Relaxed structures from a DFT study of an O vacancy in a stack of amorphous HfO2 between W(110) electrodes with 6.2 more O per nm²

They can include metastable forms and reference structures, such as a clean host or a free molecule. Learned potentials proposed many of the starting structures, and made any amorphous part.

A periodic cell (Hf52O117W80), relaxed in r2SCAN:
249
Lattice="10.3903 0 0 -0.9665 10.9352 0 -1.0394 0.0606 28.8357" pbc="T T T"
W 0.155 2.053 0.035
W 7.925 2.583 0.018
W 7.167 10.838 0.016
W 2.568 4.071 0.052
W -0.069 4.826 0.33
W 0.902 8.543 2.14
W 5.982 9.89 2.15
W 3.302 10.601 2.132
W 1.613 0.331 2.178
W 9.364 1.008 2.229
W 6.687 1.69 2.223
W 4.037 2.373 2.168
W 6.478 4.412 2.216
W 3.813 5.107 2.217
W 8.855 6.522 2.234
W 6.224 7.156 2.164
W 3.576 7.87 2.169
W 8.628 9.209 2.167
W 1.4 3.033 2.251
W 9.11 3.724 2.284
W 1.167 5.832 2.269
W 5.476 0.678 4.432
W 5.012 6.158 4.434
W 7.428 8.206 4.448
W 4.754 8.895 4.402
W 2.099 9.574 4.447
W -0.549 10.249 4.445
W 2.824 1.354 4.461
W 0.171 2.037 4.492
W 7.898 2.725 4.479
W 5.24 3.413 4.456
W 2.591 4.093 4.46
W -0.084 4.775 4.48
W 7.658 5.459 4.464
W 2.359 6.843 4.456
W -0.315 7.523 4.455
W 7.177 10.932 4.46
W 9.383 0.993 6.716
W 6.692 1.718 6.676
W 4.025 2.386 6.687
W 1.378 3.062 6.747
W 6.458 4.397 6.702
W 3.825 5.099 6.683
W 1.109 5.792 6.653
W 6.215 7.159 6.666
W 3.584 7.886 6.652
W 0.891 8.571 6.672
W 8.634 9.19 6.714
W 5.985 9.889 6.677
W 3.311 10.586 6.714
W 1.629 0.312 6.771
W 9.126 3.738 6.77
W 8.873 6.464 6.766
W 2.313 6.857 8.613
W 5.55 0.73 8.775
W 2.591 4.167 8.845
W 5.021 6.11 8.836
W 7.16 10.895 8.793
W 7.985 2.692 8.937
W 7.6 5.464 8.932
W -0.175 7.406 8.909
W 7.382 8.123 8.934
W 4.817 8.77 8.937
W 3.01 1.427 9.042
W 0.308 2.007 9.026
W 5.341 3.355 9.03
W -0.511 10.151 8.972
W 2.113 9.673 9.059
W 0.008 4.676 9.198
O 7.991 9.671 10.231
O 5.482 10.424 10.238
O 3.455 3.084 10.321
O 3.29 5.896 10.259
O 8.318 4.136 10.352
O 7.903 6.843 10.5
O 3.428 8.747 10.533
O 0.508 0.615 10.569
O 0.344 3.214 10.728
O 0.122 6.247 10.729
O 3.047 0.136 10.811
O 5.626 4.252 10.93
O 8.42 1.452 11.051
Hf 1.785 7.56 11.361
Hf 6.848 2.774 11.66
Hf 3.833 10.514 11.792
Hf 3.861 4.724 11.911
Hf 6.942 10.387 11.945
Hf 0.47 10.341 12.044
Hf -0.22 1.966 12.211
Hf 8.996 6.865 12.172
O 0.009 8.251 12.23
O 6.26 0.977 12.276
O 5.299 9.205 12.557
O 2.302 9.242 12.692
O 8.874 10.774 12.669
O 1.701 1.325 12.829
O 2.465 6.326 12.785
O 7.735 8.55 12.835
O 2.383 3.815 12.977
O 8.346 3.049 13.084
O 5.042 5.92 13.215
O 4.83 3.32 13.264
O -0.311 5.35 13.291
O 4.16 0.404 13.712
Hf 5.975 7.696 13.731
O 7.674 6.284 13.806
Hf 3.135 2.172 14.061
O 7.811 0.043 14.237
Hf 1.559 5.239 14.208
O 0.311 9.85 14.248
O -0.351 1.723 14.363
Hf 2.252 9.762 14.713
Hf 8.716 9.837 14.661
Hf 8.044 2.036 14.847
Hf 5.214 4.684 14.886
Hf 8.791 5.071 14.903
O 4.335 8.654 14.949
O 7.001 3.865 15.11
O 6.913 8.752 15.229
O 1.756 3.386 15.349
O 3.307 5.484 15.474
O 2.295 0.884 15.668
O 0.261 5.788 15.725
O 4.297 2.991 15.763
Hf 5.463 10.218 15.797
O 5.649 6.601 15.861
O 2.022 7.991 15.86
O -1.222 8.145 15.944
O 6.59 1.308 16.124
O 9.217 3.22 16.139
Hf 0.545 1.887 16.202
O 9.689 0.109 16.351
O 3.434 10.459 16.407
Hf 3.77 7.318 16.668
O 8.205 5.676 16.771
Hf 7.342 7.526 16.898
Hf 0.42 7.454 17.095
Hf 2.818 4.161 17.183
Hf 5.449 2.395 17.447
O 6.185 9.326 17.441
O 0.554 9.585 17.351
Hf 2.884 0.124 17.603
O 0.832 3.407 17.692
O 4.889 4.464 17.663
O 2.464 6.142 17.709
Hf 9.227 4.23 18.017
O 3.444 2.102 18.079
O 7.306 3.242 18.095
O 0.996 1.005 18.228
O -0.1 5.854 18.394
Hf -1.176 10.239 18.379
O 8.678 8.203 18.472
O 4.031 8.395 18.496
O 5.774 0.633 18.6
O 6.489 6.81 18.703
O 8.41 0.124 19.01
O 1.226 7.84 19.041
O 2.501 4.253 19.267
Hf 6.129 4.863 19.31
Hf 5.748 9.817 19.42
O 2.256 10.691 19.519
O -0.815 2.719 19.553
Hf 7.705 1.95 19.71
Hf 1.412 2.583 19.682
O 8.124 5.139 19.676
O 5.631 2.825 19.765
Hf 1.331 5.831 19.839
Hf 2.693 8.607 20.048
Hf 8.11 7.151 20.155
O -0.647 9.957 20.27
Hf 4.634 1.133 20.357
O 6.679 8.604 20.797
O 4.173 9.907 20.811
O 6.85 0.633 20.947
O 3.049 2.245 20.932
O -0.376 6.818 20.949
O 0.754 4.136 21.047
O 2.8 6.682 20.97
O 5.85 5.278 21.194
O 0.788 1.484 21.537
O 7.788 2.951 21.586
O 1.77 9.226 21.801
Hf 0.083 10.3 22.011
Hf -0.604 3.054 22.188
O 4.836 1.142 22.436
O 7.748 6.934 22.382
O 4.109 8.13 22.763
Hf 6.9 1.377 22.913
Hf 2.439 2.312 22.923
Hf 6.971 4.932 22.867
Hf 6.109 8.177 22.886
Hf 3.454 10.073 22.852
O 9.122 4.839 23.009
Hf 3.306 6.207 22.969
Hf -0.55 6.792 22.953
O -0.899 8.945 23.143
O 2.613 0.253 23.212
O 8.924 1.332 23.197
O 5.702 10.175 23.299
O 3.02 4.232 23.401
O 5.409 6.181 23.549
O 1.413 6.753 23.466
O 6.303 3.221 23.661
O 0.614 2.674 23.818
O 3.638 10.199 24.877
O 0.802 0.157 24.988
O 3.032 2.1 24.952
O -0.835 7.052 25.028
O 6.202 8.213 24.965
O 6.791 1.2 25.087
Hf -0.764 1.432 25.111
O 7.251 5.329 25.114
O 3.346 6.388 25.168
O 1.104 9.002 25.159
O 7.831 10.462 25.222
Hf -0.963 9.185 25.278
Hf 2.802 0.065 25.374
O 8.711 3.19 25.451
O 0.963 4.985 25.535
Hf 2.818 4.061 25.612
Hf 5.785 10.164 25.632
Hf 6.529 3.173 25.739
O 4.834 4.358 25.702
Hf 1.437 7.041 25.696
Hf 5.47 6.361 25.79
Hf -1.181 5.109 26.178
O -0.03 1.053 27.345
O 0.084 6.669 27.264
O 4.792 7.663 27.341
O 2.854 0.205 27.372
O 5.3 2.346 27.447
O 2.505 3.029 27.429
O 7.315 4.141 27.362
O 2.15 8.273 27.434
O -0.612 9.155 27.357
O 4.618 10.444 27.403
O 7.034 9.684 27.459
O -0.26 3.824 27.634
W 1.767 1.353 28.726
W -1.214 7.525 28.738
W 6.513 8.04 28.716
W 3.77 8.84 28.708
W 1.114 9.544 28.729
W -1.601 10.362 28.723
W 4.487 0.654 28.751
W 4.168 3.453 28.831
W 6.69 5.45 28.83
W 4.162 6.09 28.807
W 1.495 6.765 28.809

A periodic cell (Hf52O117W80), relaxed in r2SCAN:
249
Lattice="10.3903 0 0 -0.9665 10.9352 0 -1.0394 0.0606 28.8357" pbc="T T T"
W 0.134 2.041 0.042
W 7.899 2.577 0.031
W 5.183 3.386 0.003
W 7.705 5.38 0.005
W 7.151 10.831 0.027
W 2.544 4.062 0.062
W -0.091 4.82 0.339
W 0.877 8.54 2.147
W 3.279 10.595 2.137
W 1.59 0.329 2.186
W 9.34 1.003 2.236
W 6.663 1.686 2.229
W 4.014 2.372 2.17
W 6.455 4.41 2.223
W 3.789 5.102 2.223
W 8.83 6.517 2.238
W 6.201 7.153 2.172
W 3.55 7.865 2.171
W 8.608 9.204 2.174
W 5.958 9.885 2.154
W 1.375 3.029 2.254
W 9.086 3.718 2.29
W 1.14 5.827 2.276
W 5.451 0.683 4.421
W 4.987 6.162 4.434
W 7.404 8.204 4.444
W 4.73 8.898 4.41
W 2.073 9.573 4.441
W -0.58 10.248 4.449
W 2.795 1.353 4.455
W 0.142 2.037 4.504
W 7.878 2.723 4.482
W 5.213 3.418 4.456
W 2.562 4.095 4.458
W -0.108 4.773 4.479
W 7.631 5.459 4.472
W 2.333 6.845 4.455
W -0.347 7.518 4.462
W 7.156 10.927 4.459
W 3.548 7.874 6.647
W 5.956 9.874 6.648
W 9.351 0.996 6.749
W 6.677 1.701 6.659
W 3.997 2.39 6.673
W 1.352 3.069 6.744
W 6.435 4.416 6.702
W 3.794 5.103 6.688
W 1.078 5.798 6.663
W 6.197 7.16 6.675
W 0.859 8.574 6.655
W 8.596 9.194 6.721
W 3.279 10.585 6.694
W 1.596 0.321 6.775
W 9.094 3.761 6.782
W 8.845 6.47 6.769
W 2.259 6.87 8.616
W 5.516 0.695 8.725
W 7.945 2.683 8.907
W 5.322 3.305 8.944
W 2.569 4.164 8.862
W 4.995 6.128 8.853
W -0.24 7.415 8.905
W 4.803 8.764 8.914
W -0.5 10.139 8.927
W 7.131 10.914 8.858
W 3.034 1.46 9.043
W 0.351 2.072 9.047
W 7.37 8.126 8.959
W 2.105 9.666 8.993
W 7.552 5.435 9.063
W -0.01 4.696 9.215
O 3.293 5.859 10.13
O 5.39 10.377 10.191
O 7.934 9.658 10.274
O 3.601 3.189 10.358
O 8.283 4.055 10.431
O 5.76 4.822 10.421
O 0.595 0.6 10.451
O 8.294 1.328 10.536
O 3.371 8.721 10.515
O 7.864 6.869 10.551
O 3.107 0.186 10.835
O 0.353 3.255 10.771
O 0.066 6.307 10.766
Hf 1.724 7.598 11.394
Hf 6.804 2.831 11.561
Hf 4.054 4.893 11.843
O -0.03 8.623 11.811
Hf 3.859 10.428 11.825
Hf 6.968 10.589 11.927
Hf 0.5 10.572 12.041
O 6.225 0.98 12.127
Hf 9.024 7.181 12.198
Hf -0.088 2.372 12.512
O 5.407 9.238 12.517
O 9.845 0.22 12.64
O 2.533 6.195 12.582
O 2.311 9.2 12.735
O 8.287 2.525 12.907
O 5.486 3.639 12.857
O 7.866 8.821 12.885
O 1.719 1.521 12.957
O 2.993 3.845 13.233
O 5.108 6.124 13.181
O 0.014 6.442 13.539
O 4.189 0.357 13.722
O 7.782 6.407 13.696
O -0.02 3.965 13.768
Hf 6.138 7.814 13.766
O 7.74 0.116 14.243
Hf 1.645 5.177 14.165
O 0.276 9.892 14.15
Hf 3.213 2.08 14.272
Hf 8.704 10.178 14.567
Hf 5.444 4.726 14.71
Hf 2.21 9.745 14.742
Hf 8.06 2.133 14.903
O 7.332 4.077 14.901
Hf 9.114 5.46 14.944
O 4.511 8.664 14.969
O 7.145 8.825 15.306
O 4.679 2.946 15.515
O 1.939 3.223 15.51
O 3.472 5.469 15.483
O 2.319 0.725 15.667
O 5.822 6.579 15.808
O 2.159 7.962 15.798
O 0.63 5.554 15.909
Hf 5.561 10.228 15.865
O -1.077 7.538 15.977
O 6.705 1.315 16.214
Hf 0.558 1.823 16.319
O 9.26 2.995 16.302
O 3.496 10.442 16.406
O -1.551 10.899 16.471
Hf 3.918 7.285 16.595
O 8.23 5.503 16.852
Hf 7.461 7.453 16.93
Hf 2.78 4.249 17.222
Hf 0.637 7.344 17.154
O 0.629 9.486 17.35
Hf 5.456 2.371 17.454
O 6.205 9.223 17.469
Hf 2.951 0.052 17.638
O 4.864 4.4 17.693
O 2.562 6.238 17.706
O 0.835 3.348 17.784
O 3.456 2.084 17.931
Hf 9.237 4.181 18.046
O 7.307 3.201 18.159
O 1.062 0.94 18.29
O -0.027 5.791 18.446
Hf -1.125 10.18 18.448
O 8.676 8.184 18.518
O 5.791 0.586 18.625
O 4.076 8.408 18.559
O 6.516 6.739 18.707
O 8.437 0.061 19.036
O 1.227 7.796 19.152
O 2.468 4.275 19.291
Hf 6.147 4.801 19.32
Hf 5.736 9.743 19.418
O 2.288 10.662 19.555
Hf 7.713 1.879 19.734
Hf 1.415 2.562 19.72
O -0.796 2.658 19.704
O 8.147 5.096 19.724
O 5.616 2.771 19.787
Hf 1.279 5.803 19.984
Hf 2.738 8.547 20.099
Hf 8.092 7.106 20.182
O -0.631 9.889 20.348
Hf 4.661 1.084 20.403
O 6.656 8.543 20.822
O 3.065 2.216 20.933
O 4.188 9.87 20.864
O 6.852 0.597 20.984
O 2.831 6.636 21.02
O -0.395 6.764 21.003
O 0.804 4.092 21.156
O 5.855 5.242 21.197
O 0.811 1.433 21.584
O 7.745 2.926 21.62
O 1.783 9.189 21.843
Hf 0.093 10.254 22.076
Hf -0.631 2.996 22.178
O 7.735 6.887 22.412
O 4.836 1.112 22.473
O 4.104 8.096 22.811
Hf 6.886 1.352 22.943
Hf 2.42 2.285 22.93
Hf 6.963 4.88 22.863
Hf 6.104 8.138 22.907
Hf 3.456 10.039 22.885
O 9.107 4.782 23.029
Hf 3.305 6.174 23.01
Hf -0.577 6.738 23.003
O 2.627 0.23 23.239
O 8.913 1.297 23.207
O -0.92 8.892 23.181
O 5.698 10.141 23.335
O 3.013 4.199 23.431
O 1.395 6.716 23.493
O 5.402 6.14 23.566
O 6.274 3.193 23.691
O 0.595 2.636 23.838
O 3.628 10.162 24.913
O 0.79 0.117 24.982
O 3.005 2.072 24.974
O 6.211 8.177 24.987
O 6.774 1.173 25.113
Hf -0.761 1.415 25.115
O 7.24 5.296 25.137
O -0.86 7.014 25.062
O 3.336 6.365 25.197
O 1.085 8.97 25.176
O 7.821 10.444 25.238
Hf -0.988 9.156 25.295
Hf 1.823 10.97 25.386
O 8.695 3.159 25.475
Hf 2.803 4.03 25.621
O 0.949 4.959 25.558
Hf 5.775 10.136 25.642
O 4.817 4.333 25.729
Hf 1.425 7.015 25.714
Hf 6.513 3.148 25.756
Hf 5.466 6.333 25.805
Hf -1.2 5.081 26.187
O -0.045 1.044 27.348
O 0.069 6.656 27.283
O 4.78 7.656 27.348
O 2.832 0.196 27.386
O 2.483 3.014 27.447
O 7.295 4.123 27.382
O 2.134 8.267 27.447
O -0.627 9.143 27.375
O 4.603 10.433 27.417
O 5.272 2.326 27.463
O 7.021 9.678 27.473
O -0.281 3.811 27.649
W 1.738 1.343 28.733
W -1.234 7.518 28.748
W 6.49 8.032 28.728
W 3.755 8.832 28.714
W 1.099 9.541 28.737
W -1.626 10.354 28.729
W 4.467 0.647 28.756
W 4.137 6.083 28.814
W 1.477 6.759 28.823

A periodic cell (Hf52O117W80), relaxed in r2SCAN:
249
Lattice="10.3903 0 0 -0.9665 10.9352 0 -1.0394 0.0606 28.8357" pbc="T T T"
W 0.172 2.042 0.024
W 7.937 2.589 0.014
W 5.214 3.388 0.008
W 2.536 6.697 0.001
W 7.174 10.837 0.034
W 2.568 4.067 0.073
W -0.063 4.821 0.349
W 3.31 10.604 2.147
W 1.619 0.337 2.195
W 9.366 1.012 2.237
W 6.695 1.691 2.231
W 4.046 2.376 2.18
W 6.486 4.414 2.222
W 3.821 5.105 2.228
W 8.857 6.518 2.244
W 6.23 7.158 2.179
W 3.581 7.872 2.181
W 0.908 8.546 2.159
W 8.637 9.214 2.177
W 5.989 9.892 2.166
W 1.403 3.031 2.256
W 9.114 3.718 2.291
W 1.171 5.833 2.285
W 5.488 0.683 4.436
W 5.022 6.162 4.439
W 4.767 8.902 4.417
W 2.105 9.581 4.449
W 2.83 1.356 4.461
W 0.173 2.04 4.508
W 7.905 2.724 4.492
W 5.249 3.415 4.466
W 2.599 4.096 4.458
W -0.081 4.771 4.481
W 7.662 5.456 4.476
W 2.366 6.848 4.456
W -0.319 7.524 4.468
W 7.434 8.208 4.455
W -0.549 10.252 4.453
W 7.189 10.93 4.47
W 1.114 5.802 6.643
W 3.588 7.886 6.641
W 9.386 0.998 6.742
W 6.719 1.701 6.687
W 4.044 2.386 6.685
W 1.395 3.066 6.732
W 6.471 4.409 6.722
W 3.832 5.104 6.682
W 6.238 7.156 6.682
W 0.895 8.588 6.658
W 8.631 9.211 6.735
W 6 9.879 6.681
W 3.322 10.591 6.711
W 1.637 0.329 6.779
W 9.124 3.762 6.802
W 8.877 6.475 6.768
W 2.298 6.874 8.593
W 5.554 0.683 8.775
W 2.606 4.174 8.843
W 5.007 6.124 8.852
W -0.206 7.444 8.875
W 4.832 8.739 8.909
W 7.196 10.915 8.897
W 0.353 2.064 8.988
W 7.989 2.653 8.961
W 5.348 3.294 8.978
W 7.404 8.1 8.977
W 2.117 9.681 9.03
W -0.474 10.172 8.959
W 3.074 1.442 9.059
W 0.056 4.733 9.124
W 7.55 5.386 9.099
O 3.306 5.882 10.136
O 5.463 10.352 10.21
O 7.971 9.633 10.321
O 3.588 3.181 10.369
O 5.75 4.838 10.416
O 8.229 3.999 10.539
O 3.387 8.703 10.501
O 0.53 0.688 10.571
O 7.759 6.814 10.585
O 8.361 1.35 10.746
O 0.405 3.331 10.669
O 0.022 6.301 10.7
O 3.052 0.197 10.898
Hf 1.704 7.551 11.343
Hf 6.815 2.75 11.604
Hf 3.843 10.417 11.743
Hf 4.013 4.824 11.798
O -0.051 8.477 11.954
Hf 0.451 10.465 12.037
Hf 6.94 10.492 11.991
O 6.236 0.903 12.193
Hf -0.176 2.207 12.186
Hf 8.972 7.024 12.163
O 2.398 6.084 12.548
O 5.374 9.144 12.507
O 2.311 9.15 12.692
O 9.813 0.073 12.791
O 5.497 3.618 12.842
O 7.844 8.648 12.94
O 1.595 1.455 12.983
O 8.314 2.46 13.054
O 4.968 6.056 13.175
O 3.042 3.788 13.267
O -0.17 6.119 13.461
O 4.161 0.317 13.715
O 0.07 3.674 13.673
O 7.659 6.18 13.687
Hf 6.035 7.669 13.723
Hf 1.564 5.049 14.128
Hf 3.135 1.996 14.222
O 0.303 9.764 14.202
O 6.718 10.867 14.226
Hf 8.709 9.73 14.589
Hf 5.345 4.628 14.695
Hf 2.247 9.646 14.682
Hf 9.001 5.033 14.768
O 4.36 8.568 14.914
Hf 8.047 1.89 14.971
O 7.154 3.799 15.027
O 6.967 8.681 15.282
O 4.57 2.867 15.527
O 1.931 3.25 15.514
O 3.395 5.447 15.505
O 9.655 0.562 15.701
O 2.272 0.725 15.691
O 0.445 5.604 15.801
O 5.735 6.503 15.797
Hf 5.441 10.116 15.78
O 2.076 7.963 15.893
O -1.164 8.123 16.04
O 9.357 3.1 16.069
O 6.598 1.196 16.16
Hf 0.665 1.893 16.383
O 3.427 10.375 16.4
O 8.311 5.608 16.648
Hf 3.865 7.241 16.629
Hf 7.391 7.432 16.919
Hf 0.511 7.376 17.113
Hf 2.8 4.25 17.239
Hf 5.406 2.316 17.394
O 6.08 9.184 17.426
O 0.49 9.531 17.44
Hf 1.93 10.947 17.633
O 4.846 4.344 17.662
O 2.531 6.213 17.741
O 0.858 3.398 17.769
Hf 9.252 4.202 17.924
O 3.401 2.055 17.96
O 7.281 3.148 18.027
O 0.947 0.929 18.23
O -0.03 5.798 18.38
O 5.731 0.594 18.612
O 6.393 6.67 18.602
O 8.534 8.129 18.645
O 3.997 8.44 18.639
Hf -1.104 10.048 18.738
O 7.476 10.945 18.896
O 1.157 7.829 19.132
Hf 6.181 4.733 19.223
O 2.446 4.283 19.323
Hf 5.651 9.722 19.401
O -0.811 2.636 19.46
O 8.173 5.053 19.476
O 2.188 10.697 19.568
Hf 7.74 1.855 19.661
Hf 1.377 2.579 19.733
O 5.644 2.795 19.817
Hf 1.219 5.823 19.956
Hf 2.629 8.601 20.161
Hf 7.887 6.958 20.293
Hf 4.621 1.118 20.389
O -0.684 9.958 20.568
O 6.524 8.507 20.81
O 6.921 0.538 20.92
O 3.039 2.251 20.948
O 4.111 9.934 20.853
O -0.512 6.711 20.987
O 2.725 6.672 21.049
O 0.694 4.089 21.094
O 6.269 5.482 21.078
O 7.843 2.845 21.534
O 0.779 1.511 21.623
O 1.714 9.265 21.923
Hf -0.634 3.03 22.29
Hf 0.071 10.374 22.331
O 4.9 1.164 22.425
O 7.731 7.007 22.516
O 4.048 8.16 22.801
Hf 6.946 1.351 22.888
Hf 6.053 8.182 22.923
Hf 3.465 10.119 22.898
Hf 2.414 2.39 22.963
O 9.075 4.846 23.047
Hf 6.973 4.981 22.979
Hf -0.595 6.818 23.007
Hf 3.239 6.259 23.056
O 2.701 0.348 23.231
O -0.949 8.895 23.236
O 8.946 1.307 23.262
O 5.685 10.173 23.327
O 3 4.278 23.422
O 5.353 6.18 23.505
O 1.356 6.799 23.536
O 6.343 3.215 23.624
O 0.606 2.72 23.9
O 0.757 0.105 24.72
O 3.592 10.233 24.926
O 2.98 2.133 24.991
O 6.152 8.212 25.002
O 6.746 1.195 25.077
O 7.216 5.36 25.118
O -0.884 7.038 25.09
Hf -0.748 1.446 25.213
O 3.323 6.419 25.218
O 1.05 9.026 25.224
Hf -1.024 9.157 25.337
O 7.816 10.487 25.298
Hf 2.755 0.078 25.391
O 8.679 3.2 25.431
O 0.951 5.003 25.572
Hf 6.5 3.153 25.733
Hf 2.796 4.083 25.689
O 4.823 4.355 25.671
Hf 5.773 10.177 25.678
Hf 1.404 7.053 25.757
Hf 5.437 6.36 25.853
Hf -1.221 5.111 26.225
O 0.034 1.085 27.252
O 7.302 4.139 27.336
O 0.061 6.671 27.306
O 2.854 0.211 27.379
O 5.298 2.346 27.449
O 4.779 7.68 27.365
O -0.608 9.166 27.391
O 4.618 10.447 27.427
O 2.506 3.017 27.459
O 2.137 8.274 27.46
O 7.029 9.666 27.488
O -0.268 3.818 27.642
W 1.762 1.347 28.735
W 6.496 8.023 28.738
W 3.76 8.842 28.734
W 4.49 0.653 28.772
W 6.689 5.439 28.825
W 4.162 6.081 28.805
W -1.226 7.518 28.775
W 1.107 9.548 28.755
W -1.6 10.362 28.753

A periodic cell (Hf52O117W80, net moment 1 μB), relaxed in r2SCAN:
249
Lattice="10.3903 0 0 -0.9665 10.9352 0 -1.0394 0.0606 28.8357" pbc="T T T"
W 7.896 2.594 0.028
W 5.179 3.395 0.007
W 7.701 5.391 0
W 2.509 6.707 0.003
W 7.14 10.844 0.038
W 0.127 2.059 0.057
W 2.539 4.073 0.07
W -0.096 4.833 0.35
W 1.587 0.341 2.199
W 9.335 1.017 2.245
W 6.662 1.699 2.239
W 4.014 2.382 2.18
W 6.454 4.421 2.227
W 3.789 5.111 2.23
W 8.828 6.528 2.248
W 6.2 7.164 2.181
W 3.55 7.877 2.184
W 0.876 8.553 2.16
W 8.605 9.216 2.185
W 5.957 9.898 2.169
W 3.279 10.609 2.15
W 1.373 3.041 2.263
W 9.082 3.731 2.299
W 1.14 5.839 2.286
W 5.456 0.691 4.438
W 4.991 6.17 4.441
W 4.736 8.91 4.421
W 2.799 1.362 4.466
W 0.143 2.046 4.514
W 7.876 2.732 4.494
W 5.218 3.424 4.469
W 2.567 4.103 4.464
W -0.109 4.78 4.486
W 7.632 5.466 4.481
W 2.335 6.855 4.462
W -0.347 7.531 4.473
W 7.406 8.216 4.457
W 2.075 9.587 4.454
W -0.577 10.258 4.459
W 7.159 10.937 4.474
W 3.555 7.891 6.647
W 6.69 1.704 6.686
W 4.012 2.392 6.69
W 1.362 3.073 6.744
W 6.441 4.418 6.717
W 3.799 5.11 6.687
W 1.081 5.806 6.654
W 6.206 7.166 6.682
W 0.864 8.592 6.665
W 8.604 9.213 6.742
W 5.969 9.885 6.675
W 3.291 10.596 6.715
W 1.608 0.331 6.786
W 9.359 1.001 6.751
W 9.096 3.766 6.798
W 8.849 6.48 6.775
W 2.265 6.882 8.6
W 5.536 0.695 8.77
W 2.574 4.178 8.846
W 4.985 6.135 8.847
W 7.97 2.668 8.937
W -0.229 7.438 8.894
W 4.812 8.762 8.915
W 7.168 10.922 8.908
W 0.344 2.057 9.025
W 5.326 3.302 8.973
W 7.378 8.118 8.973
W 2.104 9.685 9.035
W -0.491 10.176 8.968
W 3.044 1.453 9.057
W 7.53 5.406 9.083
W 0.004 4.718 9.168
O 3.281 5.885 10.132
O 5.44 10.366 10.214
O 7.962 9.635 10.318
O 3.577 3.19 10.361
O 5.748 4.86 10.395
O 8.253 4.03 10.482
O 3.388 8.711 10.513
O 0.55 0.666 10.569
O 7.799 6.836 10.561
O 8.349 1.33 10.673
O 0.39 3.299 10.701
O 0.04 6.293 10.719
O 3.082 0.181 10.88
Hf 1.723 7.561 11.366
Hf 6.816 2.741 11.575
Hf 4.021 4.836 11.795
Hf 3.867 10.419 11.786
O -0.032 8.509 11.917
Hf 6.993 10.494 12.01
Hf 0.487 10.48 12.063
O 6.285 0.899 12.233
Hf 8.99 7.063 12.175
Hf -0.135 2.219 12.285
O 5.407 9.175 12.532
O 2.435 6.101 12.555
O 2.336 9.151 12.715
O 9.857 0.083 12.777
O 5.505 3.619 12.807
O 7.864 8.67 12.944
O 1.653 1.474 12.965
O 8.312 2.496 12.973
O 5.003 6.07 13.156
O 3.056 3.801 13.262
O -0.117 6.223 13.496
O 4.175 0.326 13.703
O 0.049 3.764 13.67
O 7.701 6.218 13.67
Hf 6.069 7.689 13.737
Hf 1.599 5.076 14.143
Hf 3.158 2.011 14.242
O 0.329 9.786 14.196
O 6.871 10.9 14.298
Hf 5.352 4.645 14.671
Hf 2.27 9.671 14.723
Hf 8.754 9.771 14.688
Hf 9.039 5.1 14.77
Hf 8.051 1.985 14.908
O 4.42 8.599 14.946
O 7.194 3.875 14.958
O 7.007 8.671 15.294
O 4.613 2.874 15.506
O 1.92 3.218 15.494
O 3.413 5.42 15.477
O 2.292 0.709 15.678
O 0.475 5.576 15.821
O 5.758 6.492 15.776
O 2.121 7.927 15.839
Hf 5.518 10.144 15.827
O -1.113 8.072 16.047
O 9.31 3.049 16.121
O 6.653 1.225 16.166
Hf 0.596 1.81 16.33
O 9.756 0.052 16.364
O 3.478 10.422 16.399
Hf 3.896 7.218 16.605
O 8.326 5.592 16.66
Hf 7.428 7.418 16.921
Hf 0.584 7.351 17.126
Hf 2.787 4.209 17.223
Hf 5.434 2.326 17.386
O 0.619 9.485 17.414
O 6.184 9.231 17.459
Hf 1.967 10.968 17.647
O 0.848 3.336 17.731
O 4.851 4.352 17.655
O 2.552 6.193 17.7
O 3.443 2.076 17.942
Hf 9.267 4.187 17.932
O 7.28 3.168 18.055
O 1.028 0.925 18.248
O 0.002 5.768 18.387
Hf -1.174 10.104 18.407
O 5.765 0.623 18.629
O 6.406 6.681 18.595
O 8.551 8.127 18.615
O 4.047 8.427 18.563
O 8.413 0.053 19.001
O 1.212 7.774 19.138
Hf 6.181 4.749 19.222
O 2.413 4.262 19.298
Hf 5.712 9.762 19.417
O -0.809 2.652 19.492
O 8.181 5.066 19.482
O 2.265 10.682 19.565
Hf 7.728 1.894 19.698
Hf 1.359 2.553 19.709
O 5.638 2.825 19.854
Hf 1.223 5.802 19.981
Hf 2.716 8.549 20.1
Hf 7.913 6.983 20.266
O -0.618 9.974 20.282
Hf 4.646 1.117 20.399
O 6.555 8.52 20.819
O 3.025 2.218 20.932
O 4.156 9.906 20.86
O 6.865 0.605 20.965
O 2.79 6.627 21.026
O -0.503 6.725 20.985
O 0.711 4.082 21.127
O 6.277 5.508 21.079
O 0.758 1.482 21.596
O 7.833 2.905 21.584
O 1.754 9.214 21.829
Hf 0.083 10.306 22.033
Hf -0.619 3.036 22.3
O 4.83 1.15 22.467
O 7.743 7.015 22.538
O 4.046 8.133 22.813
Hf 6.907 1.369 22.917
Hf 2.426 2.31 22.942
Hf 6.049 8.179 22.918
Hf 3.427 10.079 22.88
Hf 6.995 4.968 22.952
Hf 3.253 6.218 23.037
Hf -0.586 6.837 23.002
O 9.101 4.856 23.075
O 2.597 0.254 23.237
O -0.887 8.969 23.18
O 8.915 1.316 23.268
O 5.682 10.171 23.327
O 2.985 4.233 23.418
O 5.36 6.152 23.507
O 1.37 6.773 23.512
O 6.311 3.229 23.648
O 0.617 2.664 23.903
O 3.619 10.201 24.906
O 0.786 0.163 25.031
O 3.035 2.099 24.968
O 6.123 8.199 25
O 6.754 1.2 25.102
O 7.215 5.352 25.132
O -0.865 7.065 25.073
Hf -0.784 1.427 25.194
O 3.316 6.389 25.211
O 1.09 9.007 25.197
Hf -0.978 9.198 25.313
O 7.805 10.455 25.262
Hf 2.787 0.07 25.403
O 8.678 3.199 25.457
Hf 2.783 4.052 25.638
O 0.935 4.992 25.566
Hf 6.492 3.164 25.746
O 4.804 4.35 25.697
Hf 1.405 7.048 25.742
Hf 5.751 10.164 25.657
Hf 5.428 6.356 25.84
Hf -1.212 5.112 26.204
O 0.053 6.673 27.298
O 2.828 0.212 27.398
O -0.061 1.062 27.361
O 2.469 3.023 27.444
O 7.277 4.141 27.362
O 4.758 7.673 27.37
O -0.637 9.16 27.388
O 4.589 10.449 27.425
O 5.268 2.347 27.458
O 2.12 8.28 27.464
O 7.004 9.687 27.485
O -0.292 3.827 27.651
W 1.735 1.358 28.747
W 6.48 8.044 28.74
W 3.741 8.847 28.734
W -1.634 10.365 28.748
W 4.459 0.661 28.771
W 4.133 6.092 28.817
W -1.244 7.532 28.764
W 1.086 9.553 28.755
